Relaxed point defects in Lu2Zr11C12 (P-3)

Each is one defect in a periodic cell, named by the atoms that it adds and removes. Nearby atoms may have rearranged, and its site needn't be the most stable one. Unless it was free, the lattice is the bulk crystal's, which may come from another functional.

One interstitial H atom (C36HLu6Zr33), relaxed in r2SCAN with the lattice free:
76
Lattice="0 0 8.2035 6.0425 10.466 8.2035 -12.0851 0 8.2035" pbc="T T T"
C 0.469 1.906 2.738
Zr -3.259 0.844 4.092
C 0.925 3.825 5.445
C 3.264 6.146 5.448
C -1.413 1.354 5.453
Zr -5.125 0.232 6.823
Lu 0.492 1.937 6.771
Zr -2.778 2.657 6.826
Zr -0.475 5.029 6.903
C -3.299 0.838 8.214
C -6.497 1.623 8.228
C -0.921 3.281 8.181
C -4.191 4.022 8.228
C 1.391 5.646 8.167
C 3.67 8.023 8.181
Zr -4.59 2.098 9.492
Zr -7.964 2.931 9.492
Lu -10.159 0.548 9.624
Lu -1.429 1.389 9.624
Zr 0.915 3.74 9.568
Zr -2.359 4.56 9.572
Zr 3.282 6.138 9.572
Zr 0.006 6.977 9.562
Zr 2.356 9.384 9.568
C -5.128 0.251 10.947
C -8.308 1.117 10.95
C -2.847 2.708 10.95
C -0.445 5.109 10.95
C -3.687 5.894 10.947
C 1.85 7.521 10.95
C -1.386 8.302 10.95
C 4.166 9.913 10.942
Zr 1.447 5.581 12.223
Zr -1.923 6.428 12.223
Zr 0.495 8.923 12.223
Zr -12.079 0 12.299
Zr -9.716 2.406 12.295
Zr -0.896 3.25 12.303
Zr -5.134 7.216 12.295
Zr 3.685 8.06 12.303
Zr -6.525 1.543 12.375
Zr -4.107 4.038 12.375
Zr -7.477 4.885 12.375
C -4.644 2.164 13.649
C -7.88 2.945 13.649
C -5.585 5.357 13.649
C -3.183 7.758 13.649
C 2.277 9.349 13.649
C -10.197 0.553 13.656
C -2.343 4.572 13.652
C -0.902 10.214 13.652
Zr -8.386 1.082 15.03
Zr -6.036 3.489 15.036
Zr -9.312 4.328 15.026
Zr -3.671 5.906 15.026
Zr -6.946 6.726 15.03
Lu -4.602 9.077 14.975
Lu 4.128 9.918 14.975
Zr 1.934 7.535 15.106
Zr -1.44 8.368 15.106
H -12.079 0 16.401
C -9.7 2.443 16.418
C -7.421 4.82 16.431
C -1.84 6.444 16.371
C -5.11 7.185 16.418
C 0.467 8.843 16.371
C -2.731 9.628 16.384
Zr -5.556 5.437 17.696
Zr -3.252 7.809 17.772
Lu -6.522 8.529 17.827
Zr -0.905 10.234 17.776
C -4.617 9.112 19.146
C -9.294 4.32 19.15
C -6.955 6.641 19.153
Zr -2.771 9.622 20.507
C -6.499 8.56 21.86
